Relaxed point defects in MgMoO4 (P2/c)

Each is one defect in a periodic cell, named by the atoms that it adds and removes. Nearby atoms may have rearranged, and its site needn't be the most stable one. Unless it was free, the lattice is the bulk crystal's, which may come from another functional.

One interstitial K atom (KMg16Mo16O64, charge +1), loosely relaxed in r2SCAN:
97
Lattice="9.3801 -5.7002 0.0075 -9.3801 -5.7002 -0.0075 0.0024 -5.7002 -9.7688" pbc="T T T"
O -3.363 -14.876 -9.516
O 1.35 -9.153 -9.472
O -3.376 -9.139 -9.469
O 1.356 -14.872 -9.431
O -3.522 -12.134 -9.251
O 1.135 -12.076 -9.294
O 5.848 -12.103 -9.262
O 1.173 -6.351 -9.321
Mg 0.019 -16.106 -8.564
Mo -2.264 -13.173 -8.563
Mo 2.307 -13.174 -8.559
Mg -4.659 -10.422 -8.554
Mg 4.699 -10.422 -8.573
Mg 0.021 -10.334 -8.558
Mo 2.349 -7.467 -8.599
Mo -2.31 -7.464 -8.528
O -5.81 -12.104 -7.866
O 3.564 -12.134 -7.872
O -1.092 -12.074 -7.831
O -1.134 -6.349 -7.806
O -1.314 -14.87 -7.693
O -1.31 -9.15 -7.652
O 3.417 -9.14 -7.656
O -5.977 -9.177 -7.617
O 1.354 -7.892 -7.073
O 1.356 -13.632 -7.033
O -3.318 -7.994 -7.041
O 6.079 -7.952 -7.033
O -3.499 -10.764 -6.887
O 5.821 -10.746 -6.857
O 1.101 -10.599 -6.878
O 1.173 -4.993 -6.873
Mg 0.133 -12.293 -6.159
Mo 2.394 -9.579 -6.185
Mo 7.018 -9.637 -6.201
Mg -4.718 -6.853 -6.197
Mg -0.022 -6.691 -6.169
Mg 4.719 -6.694 -6.202
Mo -6.975 -9.664 -6.123
Mo -2.297 -9.697 -6.125
O 3.408 -10.867 -5.663
O -5.798 -10.778 -5.394
O -1.091 -10.774 -5.376
O -1.155 -4.964 -5.401
O -1.13 -13.567 -5.203
O -1.186 -8.065 -5.185
O -6.022 -8.014 -5.176
O 3.418 -7.983 -5.158
O 6.129 -9.028 -4.707
O -3.294 -9.32 -4.623
O -3.407 -6.743 -4.643
O 1.337 -3.521 -4.597
O 1.373 -9.108 -4.545
O 1.061 -6.332 -4.487
O 1.2 -12.071 -4.39
O 5.909 -6.521 -4.358
Mg -4.67 -10.478 -3.684
Mg 0.068 -10.394 -3.673
Mg 4.707 -8.032 -3.677
Mo -7.11 -7.599 -3.666
Mo -2.23 -7.599 -3.697
Mo 7.351 -7.486 -3.702
K -4.668 -4.986 -3.675
Mg -0.029 -4.693 -3.683
Mo 2.061 -7.487 -3.646
O 3.505 -6.523 -2.992
O -1.162 -6.368 -2.966
O -1.025 -12.032 -2.871
O -1.299 -9.221 -2.76
O -1.337 -3.409 -2.81
O -6.047 -9.321 -2.741
O -5.935 -6.744 -2.718
O 3.283 -9.027 -2.644
O -3.319 -8.015 -2.186
O 5.997 -7.987 -2.194
O 1.162 -7.866 -2.152
O 1.223 -2.368 -2.171
O 1.191 -10.665 -1.955
O 1.129 -5.074 -1.981
O 5.835 -5.079 -1.963
O -3.359 -5.172 -1.684
Mo -2.368 -9.664 -1.242
Mg -4.621 -6.86 -1.163
Mg -0.094 -6.59 -1.194
Mo 2.335 -3.996 -1.23
Mo -2.349 -3.879 -1.167
Mg 0.06 -0.993 -1.189
Mo 2.397 -9.64 -1.149
Mg 4.696 -6.696 -1.148
O -1.135 -10.693 -0.484
O 3.536 -5.066 -0.47
O -5.782 -5.046 -0.503
O -1.056 -4.896 -0.471
O 3.339 -7.955 -0.315
O -1.317 -7.93 -0.321
O 3.356 -2.296 -0.315
O -1.316 -2.192 -0.284

One interstitial K atom (KMg16Mo16O64, charge -1), loosely relaxed in r2SCAN:
97
Lattice="9.3801 -5.7002 0.0075 -9.3801 -5.7002 -0.0075 0.0024 -5.7002 -9.7688" pbc="T T T"
O 1.326 -9.115 -9.505
O 1.272 -14.819 -9.447
O -3.565 -12.095 -9.355
O 5.994 -9.182 -9.431
O 1.141 -12.05 -9.323
O -3.405 -9.068 -9.347
O 1.131 -6.38 -9.299
O 5.795 -12.059 -9.225
Mo -2.302 -13.124 -8.648
Mo 2.332 -13.128 -8.553
Mg -4.711 -10.421 -8.588
Mg 0.029 -10.384 -8.609
Mo 2.354 -7.452 -8.564
Mg 0.006 -16.127 -8.542
Mg 4.651 -10.388 -8.51
Mo -2.379 -7.43 -8.474
O -1.106 -12.058 -7.878
O -1.286 -14.789 -7.754
O -5.826 -12.075 -7.813
O 3.541 -12.054 -7.806
O -1.13 -6.377 -7.765
O -1.308 -9.184 -7.695
O -5.991 -9.13 -7.659
O 3.361 -9.109 -7.634
O 1.341 -13.622 -7.052
O 6.05 -7.894 -7.099
O -3.333 -7.973 -6.98
O 1.331 -7.912 -7.029
O -3.527 -10.776 -6.946
O 1.141 -10.686 -6.886
O 1.192 -4.984 -6.877
O 5.85 -10.703 -6.79
Mo 7.04 -9.471 -6.257
Mo -2.281 -9.75 -6.209
Mo -6.974 -9.612 -6.153
Mg 0.029 -12.418 -6.143
Mo 2.299 -9.569 -6.129
Mg -4.693 -6.698 -6.133
Mg -0.006 -6.661 -6.09
Mg 4.697 -6.73 -6.091
O -1.078 -10.816 -5.458
O -1.033 -4.84 -5.492
O -5.811 -10.715 -5.385
O 3.54 -10.684 -5.424
O -1.224 -8.13 -5.265
O -1.328 -13.606 -5.216
O -5.981 -7.934 -5.236
O 3.337 -7.929 -5.124
O -7.979 -9.078 -4.65
O 5.898 -8.982 -4.707
O -3.267 -9.487 -4.627
O 1.312 -9.152 -4.573
O 1.197 -12.071 -4.45
O -3.558 -7.023 -4.511
O 5.802 -6.375 -4.378
O 1.097 -6.325 -4.404
Mg 4.379 -10.046 -3.752
Mg -4.719 -10.471 -3.65
Mg 0.033 -10.502 -3.713
Mo -2.266 -7.945 -3.706
Mo 7.031 -7.463 -3.673
Mo -6.962 -7.435 -3.711
K -2.547 -5.144 -3.685
Mg 0.16 -4.502 -3.72
Mo 2.275 -7.43 -3.627
O -1.11 -12.096 -2.953
O -1.084 -6.818 -2.954
O -5.752 -6.288 -3.018
O 3.49 -6.35 -2.894
O -1.363 -9.436 -2.751
O -5.982 -9.12 -2.768
O -1.283 -3.379 -2.693
O 3.275 -9.03 -2.647
O 1.376 -2.186 -2.186
O -3.367 -8.091 -2.107
O 1.262 -7.9 -2.125
O 6.014 -7.901 -2.126
O 1.116 -10.7 -1.968
O 1.132 -4.951 -1.994
O 5.771 -5.095 -1.9
O -3.72 -4.814 -1.72
Mg -4.677 -6.683 -1.294
Mo -2.432 -9.701 -1.164
Mo 2.26 -9.601 -1.169
Mg 4.657 -6.714 -1.197
Mg -0.026 -6.644 -1.246
Mo 2.355 -3.873 -1.243
Mg -0.013 -1.001 -1.244
Mo -2.365 -3.77 -1.081
O -5.93 -4.992 -0.454
O -1.164 -4.993 -0.534
O 3.528 -4.968 -0.472
O -1.172 -10.729 -0.434
O -1.343 -7.946 -0.369
O -6.014 -7.901 -0.327
O 3.339 -7.923 -0.275
O -1.363 -2.18 -0.254

One interstitial K atom (KMg16Mo16O64, atomic moments summing to 0.9 μB), loosely relaxed in r2SCAN:
97
Lattice="9.3801 -5.7002 0.0075 -9.3801 -5.7002 -0.0075 0.0024 -5.7002 -9.7688" pbc="T T T"
O -3.365 -14.872 -9.516
O 1.35 -9.155 -9.482
O -3.368 -9.133 -9.459
O 1.351 -14.874 -9.423
O 1.134 -12.08 -9.296
O 5.844 -12.092 -9.264
O 1.171 -6.363 -9.324
O -3.525 -12.132 -9.245
Mg 0.02 -16.125 -8.563
Mo -2.265 -13.175 -8.567
Mo 2.306 -13.176 -8.557
Mg -4.654 -10.416 -8.556
Mg 4.696 -10.417 -8.569
Mg 0.02 -10.335 -8.561
Mo 2.36 -7.473 -8.594
Mo -2.321 -7.472 -8.532
O -5.805 -12.094 -7.863
O 3.566 -12.133 -7.877
O -1.092 -12.08 -7.829
O -1.13 -6.363 -7.803
O -1.311 -14.874 -7.702
O 3.409 -9.135 -7.664
O -5.975 -9.173 -7.617
O -1.309 -9.154 -7.64
O 1.352 -7.895 -7.076
O 1.356 -13.632 -7.028
O -3.327 -7.994 -7.038
O 6.079 -7.953 -7.039
O -3.504 -10.763 -6.883
O 5.827 -10.739 -6.858
O 1.096 -10.611 -6.884
O 1.171 -4.995 -6.874
Mg 0.129 -12.294 -6.157
Mo 2.381 -9.579 -6.175
Mo 7.028 -9.631 -6.198
Mg -4.722 -6.84 -6.2
Mg -0.015 -6.696 -6.159
Mg 4.721 -6.694 -6.197
Mo -6.978 -9.664 -6.123
Mo -2.3 -9.694 -6.121
O 3.412 -10.876 -5.669
O -5.8 -10.776 -5.397
O -1.095 -10.775 -5.375
O -1.153 -4.97 -5.401
O -1.109 -13.588 -5.219
O -1.193 -8.065 -5.182
O -6.017 -8.011 -5.179
O 3.418 -7.986 -5.158
O 6.126 -9.022 -4.714
O -3.301 -9.313 -4.616
O 1.366 -9.117 -4.552
O -3.412 -6.735 -4.644
O 1.343 -3.518 -4.595
O 1.05 -6.324 -4.477
O 1.207 -12.072 -4.393
O 5.893 -6.507 -4.362
K 4.712 -10.674 -3.67
Mg -4.671 -10.49 -3.683
Mg 0.062 -10.4 -3.671
Mg 4.708 -8.017 -3.675
Mo -7.102 -7.595 -3.668
Mo -2.239 -7.596 -3.695
Mo 7.349 -7.494 -3.719
Mg -0.023 -4.699 -3.686
Mo 2.068 -7.494 -3.63
O 3.524 -6.508 -2.987
O -1.168 -6.372 -2.964
O -1.011 -12.025 -2.881
O -1.305 -9.218 -2.761
O -1.329 -3.418 -2.804
O -6.041 -9.314 -2.747
O -5.929 -6.736 -2.719
O 3.289 -9.022 -2.636
O -3.324 -8.011 -2.183
O 5.999 -7.986 -2.193
O 1.231 -2.365 -2.174
O 1.146 -7.886 -2.136
O 1.189 -10.67 -1.955
O 1.133 -5.074 -1.98
O 5.837 -5.076 -1.959
O -3.371 -5.178 -1.68
Mo -2.365 -9.664 -1.242
Mo 2.389 -9.631 -1.151
Mg -4.619 -6.842 -1.161
Mg 4.697 -6.695 -1.153
Mg -0.092 -6.592 -1.197
Mo 2.338 -3.993 -1.234
Mo -2.341 -3.878 -1.18
Mg 0.052 -0.997 -1.198
O -1.134 -10.694 -0.482
O 3.541 -5.064 -0.472
O -5.789 -5.038 -0.497
O -1.055 -4.91 -0.469
O 3.339 -7.953 -0.309
O -1.318 -7.931 -0.327
O 3.365 -2.295 -0.318
O -1.315 -2.194 -0.281

One interstitial Ag atom (AgMg16Mo16O64, charge +1), loosely relaxed in r2SCAN:
97
Lattice="9.3801 -5.7002 0.0075 -9.3801 -5.7002 -0.0075 0.0024 -5.7002 -9.7688" pbc="T T T"
O -3.364 -14.863 -9.486
O 1.306 -14.87 -9.476
O 1.306 -9.162 -9.488
O -3.362 -9.159 -9.427
O -3.549 -12.062 -9.303
O 5.816 -12.076 -9.281
O 1.138 -6.422 -9.297
O 1.148 -12.121 -9.247
Mg -0.003 -16.142 -8.575
Mo -2.384 -13.186 -8.587
Mg -4.683 -10.396 -8.556
Mo -2.378 -7.473 -8.562
Mo 2.375 -13.185 -8.516
Mg 0.01 -10.405 -8.542
Mg 4.691 -10.358 -8.539
Mo 2.357 -7.469 -8.539
O -5.835 -12.066 -7.83
O -1.164 -12.123 -7.847
O 3.557 -12.083 -7.789
O -1.154 -6.41 -7.821
O -5.999 -9.159 -7.67
O -1.31 -14.887 -7.622
O -1.303 -9.161 -7.611
O 3.358 -9.154 -7.624
O 5.96 -7.964 -7.106
O 1.365 -13.674 -6.96
O 1.348 -7.965 -7.03
O -3.351 -7.929 -7.038
O -3.506 -10.703 -6.863
O 1.16 -10.726 -6.867
O 1.152 -5.083 -6.897
O 5.846 -10.67 -6.831
Mg 0.001 -12.325 -6.215
Mo -7.013 -9.717 -6.189
Mg 4.673 -6.709 -6.157
Mo -2.31 -9.632 -6.112
Mo 2.356 -9.647 -6.102
Mo 7.072 -9.592 -6.125
Mg -0.004 -6.772 -6.149
Mg -4.629 -6.644 -6.125
O -1.573 -13.472 -5.377
O -5.768 -10.74 -5.45
O -1.114 -10.716 -5.361
O 3.582 -10.7 -5.359
O -1.135 -4.968 -5.337
O 3.385 -7.958 -5.168
O -5.899 -7.937 -5.159
O -1.331 -7.948 -5.181
O -3.346 -9.161 -4.591
O 1.34 -9.205 -4.604
O 1.547 -3.714 -4.566
O 6.016 -9.115 -4.547
O 1.329 -12.085 -4.392
O 1.134 -6.5 -4.449
O -3.507 -6.363 -4.404
O 5.696 -6.308 -4.416
Ag -0.032 -2.496 -3.972
Mg -4.722 -10.356 -3.687
Mg 0.007 -10.414 -3.665
Mo -2.373 -7.508 -3.668
Mo 2.373 -7.516 -3.657
Mg 4.724 -10.357 -3.632
Mo -6.782 -7.45 -3.647
Mo 6.766 -7.447 -3.645
Mg 0.009 -5.043 -3.626
O -1.283 -12.132 -2.926
O -1.14 -6.493 -2.862
O 3.498 -6.361 -2.92
O -5.702 -6.316 -2.88
O -1.339 -9.214 -2.734
O 3.344 -9.161 -2.738
O -5.968 -9.106 -2.722
O -1.415 -3.588 -2.667
O -3.381 -7.961 -2.166
O 5.873 -7.917 -2.151
O 1.329 -7.959 -2.141
O 1.414 -2.194 -2.12
O 1.124 -10.729 -1.964
O 1.148 -5.012 -1.957
O 5.798 -5.011 -1.96
O -3.566 -5.009 -1.911
Mo -2.346 -9.663 -1.234
Mo 2.308 -9.635 -1.213
Mg 0.009 -6.785 -1.16
Mg -4.663 -6.705 -1.18
Mg 4.611 -6.631 -1.183
Mo 2.312 -3.899 -1.206
Mg -0.02 -1.01 -1.213
Mo -2.329 -3.998 -1.138
O -1.164 -10.753 -0.481
O -5.859 -4.991 -0.477
O 3.523 -4.972 -0.465
O -1.141 -5.09 -0.425
O -1.353 -7.985 -0.313
O 3.343 -7.924 -0.275
O -1.367 -2.266 -0.327
O 3.374 -2.238 -0.264

One interstitial Ag atom (AgMg16Mo16O64, charge +3), loosely relaxed in r2SCAN:
97
Lattice="9.3801 -5.7002 0.0075 -9.3801 -5.7002 -0.0075 0.0024 -5.7002 -9.7688" pbc="T T T"
O -3.379 -14.834 -9.473
O -3.401 -9.131 -9.501
O 1.329 -14.872 -9.397
O 1.324 -9.142 -9.45
O -3.533 -12.074 -9.261
O 1.119 -12.075 -9.276
O 5.823 -12.085 -9.281
O 1.152 -6.367 -9.236
Mg 4.714 -10.441 -8.596
Mo 2.362 -7.462 -8.565
Mg 0.008 -16.093 -8.529
Mo -2.335 -13.16 -8.544
Mo 2.295 -13.181 -8.545
Mg -4.664 -10.376 -8.52
Mg 0.001 -10.364 -8.544
Mo -2.345 -7.444 -8.542
O -5.812 -12.115 -7.811
O -1.133 -12.098 -7.791
O 3.533 -12.125 -7.818
O -1.144 -6.358 -7.822
O -1.357 -14.893 -7.643
O -6.004 -9.176 -7.586
O 3.417 -9.211 -7.647
O -1.299 -9.12 -7.639
O -3.337 -7.943 -7.054
O 1.331 -13.638 -7.026
O 1.402 -7.943 -6.982
O 5.814 -10.756 -6.869
O -3.486 -10.681 -6.864
O 1.179 -10.688 -6.851
O 6.05 -7.938 -6.949
O 1.15 -5 -6.807
Mo 2.412 -9.611 -6.203
Mo 6.993 -9.649 -6.19
Mg -0.021 -6.679 -6.169
Mg 4.757 -6.558 -6.178
Mg 0.087 -12.332 -6.132
Mo -6.999 -9.639 -6.086
Mo -2.278 -9.611 -6.104
Mg -4.704 -6.792 -6.145
O -1.06 -10.674 -5.363
O -1.196 -4.949 -5.362
O -5.802 -10.723 -5.325
O 3.524 -10.657 -5.323
O -1.209 -13.621 -5.179
O -6.028 -7.96 -5.165
O -1.292 -7.915 -5.177
O 3.372 -7.869 -5.227
O 5.976 -9.275 -4.552
O -8.049 -9.156 -4.571
O -3.315 -9.154 -4.62
O 1.314 -9.087 -4.557
O 1.183 -12.052 -4.386
O -3.563 -6.452 -4.448
O 1.024 -6.333 -4.41
O 6.112 -6.302 -4.405
Ag 4.685 -8.008 -3.753
Mg -4.64 -10.308 -3.668
Mo -7.076 -7.512 -3.656
Mo -2.331 -7.474 -3.667
Mo 7.36 -7.394 -3.673
Mg -0.048 -4.632 -3.657
Mg 0.039 -10.369 -3.608
Mo 1.937 -7.578 -3.635
Mg -4.745 -5.017 -3.624
O 3.478 -6.627 -2.944
O -5.839 -6.506 -2.853
O -1.189 -6.335 -2.92
O -0.98 -11.996 -2.847
O 3.202 -9.343 -2.684
O -6.043 -9.224 -2.711
O -1.331 -9.145 -2.73
O -1.353 -3.354 -2.742
O -3.355 -7.94 -2.16
O 5.971 -7.839 -2.209
O 1.135 -7.893 -2.108
O 1.296 -2.268 -2.139
O -3.559 -4.958 -1.968
O 1.107 -5.028 -1.96
O 1.114 -10.712 -1.855
O 5.811 -5.006 -1.949
Mo -2.364 -9.623 -1.217
Mg -4.674 -6.785 -1.172
Mg -0.113 -6.602 -1.161
Mo 2.313 -3.952 -1.215
Mo -2.38 -3.896 -1.186
Mo 2.379 -9.733 -1.084
Mg 4.629 -6.654 -1.136
Mg 0.045 -1.002 -1.132
O -1.172 -10.683 -0.454
O -1.183 -4.97 -0.463
O 3.505 -5.041 -0.47
O -5.814 -5.121 -0.4
O 3.308 -7.987 -0.327
O -1.346 -7.917 -0.273
O 3.346 -2.264 -0.283
O -1.379 -2.214 -0.332

One interstitial Ag atom (AgMg16Mo16O64, charge -1), loosely relaxed in r2SCAN:
97
Lattice="9.3801 -5.7002 0.0075 -9.3801 -5.7002 -0.0075 0.0024 -5.7002 -9.7688" pbc="T T T"
O 1.31 -14.871 -9.452
O -3.375 -9.18 -9.483
O 1.306 -9.193 -9.495
O 6.015 -9.191 -9.431
O -3.567 -12.115 -9.287
O 1.127 -12.119 -9.28
O 5.833 -12.097 -9.285
O 1.131 -6.435 -9.271
Mg -0.002 -16.138 -8.56
Mo -2.372 -13.211 -8.555
Mg -4.696 -10.399 -8.562
Mg -0.009 -10.439 -8.559
Mg 4.682 -10.429 -8.557
Mo -2.348 -7.507 -8.578
Mo 2.361 -7.511 -8.566
Mo 2.333 -13.21 -8.542
O -1.144 -12.134 -7.85
O -5.825 -12.117 -7.838
O 3.536 -12.1 -7.831
O -1.14 -6.419 -7.841
O -1.322 -9.172 -7.665
O 3.352 -9.191 -7.681
O -1.319 -14.892 -7.626
O -6.018 -9.181 -7.642
O -3.369 -7.94 -7.053
O 1.339 -13.688 -7.025
O 1.34 -7.97 -7.037
O 6.018 -7.969 -7.017
O -3.6 -10.677 -6.868
O 1.126 -10.743 -6.869
O 5.83 -10.727 -6.87
O 1.149 -5.048 -6.876
Mg -0.022 -12.484 -6.163
Mo -2.34 -9.615 -6.159
Mo 2.332 -9.637 -6.158
Mg -4.754 -6.723 -6.177
Mg 0.019 -6.684 -6.183
Mo -7.015 -9.69 -6.114
Mo 7.043 -9.669 -6.119
Mg 4.737 -6.669 -6.15
O -1.232 -10.818 -5.557
O -5.82 -10.79 -5.369
O 3.529 -10.734 -5.406
O -1.144 -5.064 -5.382
O -5.957 -8.053 -5.194
O -1.317 -7.971 -5.162
O 3.454 -7.963 -5.233
O 8.042 -8.003 -5.18
O 1.212 -12.341 -4.555
O 1.352 -9.153 -4.646
O 6 -9.222 -4.598
O -3.371 -9.145 -4.558
O 1.35 -3.592 -4.591
O -3.655 -6.34 -4.489
O 1.154 -6.559 -4.414
O 5.84 -6.416 -4.403
Ag -0.009 -10.709 -3.674
Mg -4.65 -10.425 -3.665
Mg 4.636 -10.425 -3.686
Mg -0.008 -8.08 -3.677
Mo -6.986 -7.588 -3.674
Mo 6.975 -7.59 -3.675
Mo -2.624 -7.502 -3.693
Mo 2.613 -7.501 -3.656
Mg -0.01 -4.814 -3.677
O -1.172 -6.554 -2.94
O -5.853 -6.414 -2.946
O 3.641 -6.338 -2.862
O -6.016 -9.223 -2.755
O 3.356 -9.146 -2.791
O 8.153 -6.639 -2.786
O -1.367 -3.591 -2.762
O -1.37 -9.149 -2.703
O 5.942 -8.052 -2.154
O 1.303 -7.972 -2.191
O 1.325 -2.305 -2.162
O -3.472 -7.958 -2.12
O -3.576 -5.089 -1.987
O 1.126 -5.067 -1.971
O 5.835 -5.029 -1.937
O 1.217 -10.818 -1.792
Mo -2.347 -9.636 -1.19
Mo 2.328 -9.616 -1.188
Mg -4.753 -6.668 -1.197
Mg -0.032 -6.683 -1.171
Mg 4.738 -6.721 -1.174
Mo -2.381 -3.989 -1.244
Mo 2.319 -3.97 -1.226
Mg 0.007 -1.086 -1.186
O -1.14 -10.741 -0.481
O -5.793 -4.98 -0.486
O -1.164 -5.048 -0.476
O 3.532 -5.027 -0.474
O -1.356 -7.967 -0.316
O 3.355 -7.94 -0.298
O -1.353 -2.288 -0.323
O 3.348 -2.27 -0.325

One interstitial Ag atom (AgMg16Mo16O64, atomic moments summing to 0.9 μB), loosely relaxed in r2SCAN:
97
Lattice="9.3801 -5.7002 0.0075 -9.3801 -5.7002 -0.0075 0.0024 -5.7002 -9.7688" pbc="T T T"
O 1.301 -14.872 -9.46
O -3.37 -9.18 -9.483
O 1.307 -9.195 -9.499
O 6.019 -9.194 -9.435
O -3.569 -12.111 -9.292
O 1.131 -12.124 -9.282
O 5.834 -12.093 -9.293
O 1.137 -6.437 -9.271
Mg -0.002 -16.137 -8.555
Mo -2.38 -13.203 -8.559
Mg -4.696 -10.389 -8.562
Mg -0.009 -10.436 -8.564
Mg 4.683 -10.423 -8.556
Mo -2.353 -7.495 -8.583
Mo 2.368 -7.503 -8.561
Mo 2.34 -13.196 -8.537
O -5.824 -12.112 -7.835
O -1.149 -12.137 -7.85
O 3.534 -12.094 -7.821
O -1.143 -6.425 -7.838
O -1.315 -9.173 -7.658
O 3.349 -9.194 -7.677
O -1.321 -14.894 -7.622
O -6.023 -9.18 -7.643
O -3.364 -7.935 -7.061
O 1.339 -13.688 -7.034
O 1.342 -7.971 -7.041
O 6.02 -7.964 -7.027
O -3.592 -10.67 -6.866
O 1.127 -10.748 -6.874
O 5.833 -10.725 -6.869
O 1.153 -5.052 -6.876
Mg -0.026 -12.494 -6.163
Mo -2.331 -9.615 -6.165
Mo 2.327 -9.649 -6.163
Mg -4.746 -6.722 -6.169
Mg 0.019 -6.691 -6.179
Mo -7.017 -9.694 -6.114
Mo 7.048 -9.674 -6.116
Mg 4.744 -6.668 -6.146
O -1.233 -10.821 -5.554
O -5.821 -10.785 -5.373
O 3.524 -10.726 -5.4
O -1.144 -5.071 -5.382
O -5.957 -8.051 -5.195
O -1.314 -7.976 -5.164
O 3.462 -7.954 -5.229
O 8.037 -8.006 -5.18
O 1.358 -9.155 -4.653
O 1.212 -12.343 -4.556
O 6.003 -9.222 -4.598
O -3.366 -9.145 -4.563
O 1.35 -3.594 -4.6
O -3.655 -6.336 -4.479
O 1.157 -6.563 -4.407
O 5.845 -6.409 -4.402
Ag -0.009 -10.711 -3.675
Mg -4.652 -10.419 -3.669
Mg 4.637 -10.417 -3.682
Mg -0.007 -8.09 -3.676
Mo -6.985 -7.585 -3.675
Mo 6.971 -7.587 -3.675
Mo -2.627 -7.504 -3.692
Mo 2.612 -7.504 -3.656
Mg -0.007 -4.815 -3.677
O -1.176 -6.562 -2.946
O -5.858 -6.408 -2.949
O 3.642 -6.335 -2.872
O -6.018 -9.222 -2.754
O 3.351 -9.147 -2.785
O 8.153 -6.644 -2.787
O -1.366 -3.595 -2.752
O -1.373 -9.153 -2.696
O 5.942 -8.05 -2.155
O 1.298 -7.977 -2.185
O 1.329 -2.306 -2.163
O -3.479 -7.95 -2.125
O -3.575 -5.084 -1.984
O 1.127 -5.071 -1.969
O 5.842 -5.022 -1.942
O 1.217 -10.821 -1.796
Mo -2.34 -9.65 -1.185
Mo 2.317 -9.616 -1.185
Mg -4.761 -6.665 -1.203
Mg -0.033 -6.69 -1.172
Mg 4.73 -6.722 -1.182
Mo -2.378 -3.993 -1.244
Mo 2.316 -3.974 -1.228
Mg 0.013 -1.095 -1.188
O -1.142 -10.75 -0.474
O -1.169 -5.052 -0.475
O -5.803 -4.971 -0.49
O 3.531 -5.025 -0.475
O -1.359 -7.969 -0.312
O 3.349 -7.936 -0.289
O -1.354 -2.288 -0.316
O 3.346 -2.265 -0.316

One interstitial Ag atom (AgMg16Mo16O64, charge +2, atomic moments summing to 0.9 μB), loosely relaxed in r2SCAN:
97
Lattice="9.3801 -5.7002 0.0075 -9.3801 -5.7002 -0.0075 0.0024 -5.7002 -9.7688" pbc="T T T"
O -3.367 -14.855 -9.474
O 1.307 -14.861 -9.485
O 1.297 -9.163 -9.494
O -3.365 -9.173 -9.422
O -3.543 -12.071 -9.274
O 1.156 -12.108 -9.265
O 5.815 -12.083 -9.285
O 1.135 -6.414 -9.291
Mg 0.005 -16.141 -8.592
Mo -2.351 -13.175 -8.577
Mg -4.689 -10.401 -8.553
Mo -2.381 -7.483 -8.565
Mo 2.372 -13.178 -8.536
Mg 0.015 -10.41 -8.528
Mg 4.693 -10.367 -8.544
Mo 2.351 -7.469 -8.541
O -5.835 -12.071 -7.838
O -1.135 -12.124 -7.824
O 3.563 -12.09 -7.8
O -1.154 -6.42 -7.832
O -6.025 -9.179 -7.672
O -1.289 -14.895 -7.638
O -1.307 -9.171 -7.608
O 3.373 -9.146 -7.635
O 1.368 -13.667 -6.973
O 1.35 -7.968 -7.045
O -3.351 -7.937 -7.043
O 6.04 -7.949 -7.036
O -3.524 -10.704 -6.85
O 1.183 -10.724 -6.866
O 1.137 -5.088 -6.902
O 5.864 -10.679 -6.842
Mg 0.037 -12.328 -6.183
Mo -7.052 -9.7 -6.209
Mo 7.095 -9.603 -6.159
Mg -0.009 -6.794 -6.156
Mg 4.664 -6.701 -6.172
Mo -2.311 -9.642 -6.106
Mo 2.379 -9.645 -6.105
Mg -4.603 -6.634 -6.144
O -5.825 -10.708 -5.425
O -1.116 -10.73 -5.355
O 3.607 -10.698 -5.365
O -1.387 -13.569 -5.257
O -1.141 -4.975 -5.343
O -1.333 -7.96 -5.178
O -5.873 -7.933 -5.185
O 3.391 -7.949 -5.177
O -3.351 -9.165 -4.588
O 1.354 -9.197 -4.615
O 6.007 -9.092 -4.569
O 1.418 -3.629 -4.606
O 1.135 -6.49 -4.46
O 1.375 -12.069 -4.418
O -3.501 -6.36 -4.403
O 5.704 -6.325 -4.438
Mg -4.73 -10.352 -3.688
Mg 0.015 -10.382 -3.671
Mo -2.375 -7.515 -3.667
Mo 2.371 -7.506 -3.668
Mo -6.724 -7.435 -3.689
Mg -0.01 -5.042 -3.652
Ag 0.002 -2.395 -3.73
Mg 4.73 -10.361 -3.63
Mo 6.689 -7.505 -3.64
O -1.285 -12.207 -2.939
O -1.14 -6.502 -2.866
O 3.5 -6.353 -2.928
O -5.683 -6.315 -2.877
O -6.011 -9.088 -2.754
O -1.348 -9.222 -2.725
O 3.349 -9.16 -2.743
O -1.482 -3.631 -2.698
O -3.387 -7.967 -2.159
O 1.333 -7.955 -2.156
O 5.839 -7.916 -2.135
O 1.366 -2.16 -2.144
O 1.117 -10.726 -1.969
O 1.137 -4.978 -1.979
O 5.793 -5.021 -1.967
O -3.577 -5.021 -1.89
Mo -2.367 -9.659 -1.232
Mo 2.311 -9.637 -1.222
Mg 0.013 -6.791 -1.173
Mg -4.657 -6.71 -1.161
Mg 4.592 -6.62 -1.176
Mo 2.308 -3.899 -1.198
Mg -0.041 -0.966 -1.168
Mo -2.329 -4.026 -1.116
O -1.177 -10.747 -0.48
O -5.864 -4.996 -0.478
O 3.516 -4.975 -0.474
O -1.133 -5.11 -0.419
O -1.348 -7.977 -0.301
O 3.346 -7.929 -0.282
O -1.375 -2.282 -0.344
O 3.341 -2.237 -0.303
